Relaxed structures from a DFT study of the fcc Rh(111) / 4 atomic planes of fcc Al(111) / fcc Rh(111) junction

They can include metastable forms and reference structures, such as a clean host or a free molecule. Learned potentials proposed many of the starting structures, and made any amorphous part.

The stack (Al16Rh40), relaxed in r2SCAN under constraints:
56
Lattice="5.4664 0 0 -2.7332 4.734 0 0 0 42" pbc="T T F"
Rh 0 1.578 6.5
Rh 2.733 1.578 6.5
Rh -1.367 3.945 6.5
Rh 1.367 3.945 6.5
Rh 1.367 0.789 8.674
Rh 4.1 0.789 8.674
Rh 0 3.156 8.674
Rh 2.733 3.156 8.674
Rh 0.002 0 10.816
Rh 2.735 0 10.816
Rh -1.364 2.367 10.816
Rh 1.369 2.367 10.816
Rh 0.001 1.579 12.988
Rh 2.734 1.579 12.988
Rh -1.365 3.946 12.988
Rh 1.368 3.946 12.988
Rh 1.367 0.791 15.224
Rh 4.1 0.791 15.224
Rh 0.001 3.158 15.224
Rh 2.734 3.158 15.224
Al 0.001 1.58 17.18
Al 2.734 1.58 17.18
Al -1.365 3.947 17.18
Al 1.368 3.947 17.18
Al -1.361 2.364 19.537
Al 1.372 2.364 19.537
Al -2.728 4.731 19.537
Al 0.005 4.731 19.537
Al 1.382 0.775 21.914
Al 4.115 0.775 21.914
Al 0.016 3.142 21.914
Al 2.749 3.142 21.914
Al 0.02 1.56 24.271
Al 2.753 1.56 24.271
Al -1.347 3.927 24.271
Al 1.386 3.927 24.271
Rh -1.346 2.348 26.227
Rh 1.387 2.348 26.227
Rh -2.713 4.715 26.227
Rh 0.02 4.715 26.227
Rh 0.02 1.56 28.463
Rh 2.753 1.56 28.463
Rh -1.347 3.927 28.463
Rh 1.387 3.927 28.463
Rh 1.386 0.772 30.637
Rh 4.119 0.772 30.637
Rh 0.019 3.139 30.637
Rh 2.752 3.139 30.637
Rh -1.345 2.35 32.779
Rh 1.388 2.35 32.779
Rh -2.712 4.717 32.779
Rh 0.021 4.717 32.779
Rh 0.021 1.561 34.953
Rh 2.754 1.561 34.953
Rh -1.345 3.928 34.953
Rh 1.388 3.928 34.953

The stack (Al16Rh40), relaxed in r2SCAN under constraints:
56
Lattice="5.4664 0 0 -2.7332 4.734 0 0 0 42" pbc="T T F"
Rh 0 1.578 6.5
Rh 2.733 1.578 6.5
Rh -1.367 3.945 6.5
Rh 1.367 3.945 6.5
Rh 1.367 0.789 8.674
Rh 4.1 0.789 8.674
Rh 0 3.156 8.674
Rh 2.733 3.156 8.674
Rh -1.364 2.366 10.813
Rh 1.369 2.366 10.813
Rh -2.73 4.733 10.813
Rh 0.003 4.733 10.813
Rh 0.003 1.579 12.986
Rh 2.736 1.579 12.986
Rh -1.364 3.946 12.986
Rh 1.369 3.946 12.986
Rh 0 0.003 15.232
Rh 2.733 0.003 15.232
Rh -1.366 2.37 15.232
Rh 1.367 2.37 15.232
Al 0 1.582 17.182
Al 2.733 1.582 17.182
Al -1.367 3.949 17.182
Al 1.366 3.949 17.182
Al 1.363 0.798 19.54
Al 4.096 0.798 19.54
Al -0.004 3.165 19.54
Al 2.729 3.165 19.54
Al 2.719 0.02 21.92
Al 5.452 0.02 21.92
Al 1.352 2.387 21.92
Al 4.085 2.387 21.92
Al -0.018 1.603 24.276
Al 2.715 1.603 24.276
Al -1.385 3.97 24.276
Al 1.349 3.97 24.276
Rh 1.348 0.815 26.231
Rh 4.081 0.815 26.231
Rh -0.019 3.182 26.231
Rh 2.715 3.182 26.231
Rh -0.018 1.604 28.468
Rh 2.715 1.604 28.468
Rh -1.385 3.971 28.468
Rh 1.348 3.971 28.468
Rh 2.716 0.025 30.642
Rh 5.45 0.025 30.642
Rh 1.35 2.392 30.642
Rh 4.083 2.392 30.642
Rh 1.347 0.814 32.784
Rh 4.081 0.814 32.784
Rh -0.019 3.181 32.784
Rh 2.714 3.181 32.784
Rh -0.019 1.603 34.958
Rh 2.714 1.603 34.958
Rh -1.386 3.97 34.958
Rh 1.347 3.97 34.958

The stack (Al16Rh40), relaxed in r2SCAN under constraints:
56
Lattice="5.4664 0 0 -2.7332 4.734 0 0 0 42" pbc="T T F"
Rh 0 1.578 6.5
Rh 2.733 1.578 6.5
Rh -1.367 3.945 6.5
Rh 1.367 3.945 6.5
Rh 1.367 0.789 8.674
Rh 4.1 0.789 8.674
Rh 0 3.156 8.674
Rh 2.733 3.156 8.674
Rh -1.364 2.366 10.814
Rh 1.369 2.366 10.814
Rh -2.731 4.733 10.814
Rh 0.003 4.733 10.814
Rh 0.002 1.579 12.986
Rh 2.735 1.579 12.986
Rh -1.364 3.946 12.986
Rh 1.369 3.946 12.986
Rh 0 0.004 15.233
Rh 2.733 0.004 15.233
Rh -1.367 2.371 15.233
Rh 1.366 2.371 15.233
Al -0.001 1.583 17.183
Al 2.733 1.583 17.183
Al -1.367 3.95 17.183
Al 1.366 3.95 17.183
Al 1.363 0.8 19.539
Al 4.096 0.8 19.539
Al -0.004 3.167 19.539
Al 2.729 3.167 19.539
Al 2.719 0.022 21.922
Al 5.452 0.022 21.922
Al 1.352 2.389 21.922
Al 4.085 2.389 21.922
Al -0.018 1.606 24.279
Al 2.715 1.606 24.279
Al -1.384 3.973 24.279
Al 1.349 3.973 24.279
Rh 1.348 0.818 26.229
Rh 4.081 0.818 26.229
Rh -0.018 3.185 26.229
Rh 2.715 3.185 26.229
Rh -0.021 1.61 28.476
Rh 2.712 1.61 28.476
Rh -1.387 3.977 28.476
Rh 1.346 3.977 28.476
Rh 1.345 0.823 30.649
Rh 4.079 0.823 30.649
Rh -0.021 3.19 30.649
Rh 2.712 3.19 30.649
Rh -0.019 0.033 32.79
Rh 2.715 0.033 32.79
Rh -1.385 2.4 32.79
Rh 1.348 2.4 32.79
Rh -0.019 1.611 34.964
Rh 2.715 1.611 34.964
Rh -1.385 3.978 34.964
Rh 1.348 3.978 34.964

The stack (Al16Rh40), relaxed in r2SCAN under constraints:
56
Lattice="5.4664 0 0 -2.7332 4.734 0 0 0 42" pbc="T T F"
Rh 0 1.578 6.5
Rh 2.733 1.578 6.5
Rh -1.367 3.945 6.5
Rh 1.367 3.945 6.5
Rh 1.367 0.789 8.674
Rh 4.1 0.789 8.674
Rh 0 3.156 8.674
Rh 2.733 3.156 8.674
Rh 0.002 0 10.816
Rh 2.735 0 10.816
Rh -1.364 2.367 10.816
Rh 1.369 2.367 10.816
Rh 0.001 1.579 12.988
Rh 2.734 1.579 12.988
Rh -1.365 3.946 12.988
Rh 1.368 3.946 12.988
Rh 1.367 0.791 15.224
Rh 4.1 0.791 15.224
Rh 0.001 3.158 15.224
Rh 2.734 3.158 15.224
Al 0.001 1.579 17.18
Al 2.734 1.579 17.18
Al -1.366 3.946 17.18
Al 1.368 3.946 17.18
Al -1.362 2.364 19.536
Al 1.371 2.364 19.536
Al -2.729 4.731 19.536
Al 0.004 4.731 19.536
Al 1.381 0.776 21.912
Al 4.114 0.776 21.912
Al 0.015 3.143 21.912
Al 2.748 3.143 21.912
Al 0.018 1.56 24.267
Al 2.751 1.56 24.267
Al -1.348 3.927 24.267
Al 1.385 3.927 24.267
Rh -1.349 2.348 26.232
Rh 1.385 2.348 26.232
Rh -2.715 4.715 26.232
Rh 0.018 4.715 26.232
Rh 1.385 0.769 28.48
Rh 4.118 0.769 28.48
Rh 0.018 3.136 28.48
Rh 2.752 3.136 28.48
Rh 0.018 1.558 30.651
Rh 2.751 1.558 30.651
Rh -1.348 3.925 30.651
Rh 1.385 3.925 30.651
Rh -1.35 2.347 32.793
Rh 1.383 2.347 32.793
Rh -2.717 4.714 32.793
Rh 0.016 4.714 32.793
Rh 1.383 0.769 34.967
Rh 4.116 0.769 34.967
Rh 0.016 3.136 34.967
Rh 2.749 3.136 34.967

The stack (Al16Rh40), relaxed in r2SCAN under constraints:
56
Lattice="5.4664 0 0 -2.7332 4.734 0 0 0 42" pbc="T T F"
Rh 0 1.578 6.5
Rh 2.733 1.578 6.5
Rh -1.367 3.945 6.5
Rh 1.367 3.945 6.5
Rh 1.367 0.789 8.674
Rh 4.1 0.789 8.674
Rh 0 3.156 8.674
Rh 2.733 3.156 8.674
Rh 0.002 0 10.815
Rh 2.735 0 10.815
Rh -1.365 2.367 10.815
Rh 1.369 2.367 10.815
Rh 0.002 1.578 12.985
Rh 2.735 1.578 12.985
Rh -1.365 3.945 12.985
Rh 1.369 3.945 12.985
Rh 1.368 0.79 15.233
Rh 4.102 0.79 15.233
Rh 0.002 3.157 15.233
Rh 2.735 3.157 15.233
Al 0.002 0.002 17.198
Al 2.735 0.002 17.198
Al -1.365 2.369 17.198
Al 1.368 2.369 17.198
Al -0.002 1.585 19.553
Al 2.731 1.585 19.553
Al -1.369 3.952 19.553
Al 1.365 3.952 19.553
Al 1.354 0.807 21.929
Al 4.088 0.807 21.929
Al -0.012 3.174 21.929
Al 2.721 3.174 21.929
Al 2.717 0.023 24.285
Al 5.451 0.023 24.285
Al 1.351 2.39 24.285
Al 4.084 2.39 24.285
Rh -0.016 1.601 26.241
Rh 2.717 1.601 26.241
Rh -1.383 3.968 26.241
Rh 1.35 3.968 26.241
Rh 2.717 0.023 28.477
Rh 5.451 0.023 28.477
Rh 1.351 2.39 28.477
Rh 4.084 2.39 28.477
Rh 1.352 0.811 30.65
Rh 4.085 0.811 30.65
Rh -0.015 3.178 30.65
Rh 2.718 3.178 30.65
Rh -0.017 1.6 32.793
Rh 2.716 1.6 32.793
Rh -1.384 3.967 32.793
Rh 1.35 3.967 32.793
Rh 2.716 0.022 34.967
Rh 5.449 0.022 34.967
Rh 1.35 2.389 34.967
Rh 4.083 2.389 34.967

The stack (Al16Rh40), relaxed in r2SCAN under constraints:
56
Lattice="5.4664 0 0 -2.7332 4.734 0 0 0 42" pbc="T T F"
Rh 0 1.578 6.5
Rh 2.733 1.578 6.5
Rh -1.367 3.945 6.5
Rh 1.367 3.945 6.5
Rh 1.367 0.789 8.674
Rh 4.1 0.789 8.674
Rh 0 3.156 8.674
Rh 2.733 3.156 8.674
Rh -1.364 2.366 10.814
Rh 1.369 2.366 10.814
Rh -2.731 4.733 10.814
Rh 0.003 4.733 10.814
Rh 0.002 1.579 12.986
Rh 2.735 1.579 12.986
Rh -1.365 3.946 12.986
Rh 1.369 3.946 12.986
Rh 0 0.004 15.233
Rh 2.733 0.004 15.233
Rh -1.367 2.371 15.233
Rh 1.366 2.371 15.233
Al -0.001 1.583 17.183
Al 2.732 1.583 17.183
Al -1.368 3.95 17.183
Al 1.366 3.95 17.183
Al 1.362 0.801 19.538
Al 4.095 0.801 19.538
Al -0.004 3.168 19.538
Al 2.729 3.168 19.538
Al 2.717 0.026 21.921
Al 5.45 0.026 21.921
Al 1.35 2.393 21.921
Al 4.083 2.393 21.921
Al -0.021 1.612 24.275
Al 2.712 1.612 24.275
Al -1.387 3.979 24.275
Al 1.346 3.979 24.275
Rh 1.344 0.825 26.235
Rh 4.077 0.825 26.235
Rh -0.023 3.192 26.235
Rh 2.711 3.192 26.235
Rh -0.017 0.031 28.494
Rh 2.716 0.031 28.494
Rh -1.384 2.398 28.494
Rh 1.349 2.398 28.494
Rh 1.349 0.818 30.665
Rh 4.083 0.818 30.665
Rh -0.017 3.185 30.665
Rh 2.716 3.185 30.665
Rh -0.02 1.608 32.804
Rh 2.714 1.608 32.804
Rh -1.386 3.975 32.804
Rh 1.347 3.975 32.804
Rh 2.714 0.03 34.979
Rh 5.447 0.03 34.979
Rh 1.347 2.397 34.979
Rh 4.08 2.397 34.979

One of the parted halves (Al16Rh20), relaxed in r2SCAN with the first 8 atoms held:
36
Lattice="5.4664 0 0 -2.7332 4.734 0 0 0 42" pbc="T T F"
Rh 0 1.578 6.5
Rh 2.733 1.578 6.5
Rh -1.367 3.945 6.5
Rh 1.367 3.945 6.5
Rh 1.367 0.789 8.674
Rh 4.1 0.789 8.674
Rh 0 3.156 8.674
Rh 2.733 3.156 8.674
Rh -1.364 2.365 10.816
Rh 1.369 2.365 10.816
Rh -2.73 4.732 10.816
Rh 0.003 4.732 10.816
Rh 0.002 1.58 12.987
Rh 2.735 1.579 12.987
Rh -1.364 3.946 12.987
Rh 1.368 3.947 12.987
Rh 1.369 0.788 15.223
Rh 4.103 0.789 15.224
Rh 0.003 3.156 15.223
Rh 2.737 3.156 15.223
Al 0.005 1.579 17.183
Al 2.737 1.579 17.18
Al -1.362 3.945 17.182
Al 1.371 3.945 17.181
Al -1.356 2.358 19.531
Al 1.378 2.358 19.53
Al -2.723 4.725 19.532
Al 0.011 4.726 19.532
Al 1.38 0.761 21.904
Al 4.113 0.76 21.905
Al 0.014 3.127 21.903
Al 2.746 3.127 21.904
Al 0.008 1.533 24.298
Al 2.741 1.533 24.298
Al -1.358 3.9 24.295
Al 1.375 3.9 24.298

One of the parted halves (Rh20), relaxed in r2SCAN with the first 8 atoms held:
20
Lattice="5.4664 0 0 -2.7332 4.734 0 0 0 42" pbc="T T F"
Rh -1.345 2.35 32.779
Rh 1.388 2.35 32.779
Rh -2.712 4.717 32.779
Rh 0.021 4.717 32.779
Rh 0.021 1.561 34.953
Rh 2.754 1.561 34.953
Rh -1.345 3.928 34.953
Rh 1.388 3.928 34.953
Rh -1.348 2.353 26.321
Rh 1.385 2.353 26.321
Rh -2.714 4.72 26.322
Rh 0.019 4.72 26.319
Rh 0.018 1.561 28.445
Rh 2.75 1.559 28.445
Rh -1.349 3.927 28.445
Rh 1.382 3.926 28.446
Rh 1.386 0.772 30.616
Rh 4.119 0.772 30.616
Rh 0.019 3.139 30.615
Rh 2.752 3.138 30.616

One of the parted halves (Rh20, net moment 5 μB), relaxed in r2SCAN with the first 8 atoms held:
20
Lattice="5.4664 0 0 -2.7332 4.734 0 0 0 42" pbc="T T F"
Rh -1.345 2.35 32.779
Rh 1.388 2.35 32.779
Rh -2.712 4.717 32.779
Rh 0.021 4.717 32.779
Rh 0.021 1.561 34.953
Rh 2.754 1.561 34.953
Rh -1.345 3.928 34.953
Rh 1.388 3.928 34.953
Rh -1.347 2.35 26.316
Rh 1.386 2.35 26.316
Rh -2.714 4.718 26.316
Rh 0.019 4.717 26.316
Rh 0.02 1.56 28.444
Rh 2.753 1.559 28.445
Rh -1.347 3.927 28.445
Rh 1.386 3.927 28.445
Rh 1.387 0.771 30.614
Rh 4.12 0.771 30.614
Rh 0.021 3.138 30.614
Rh 2.754 3.138 30.614
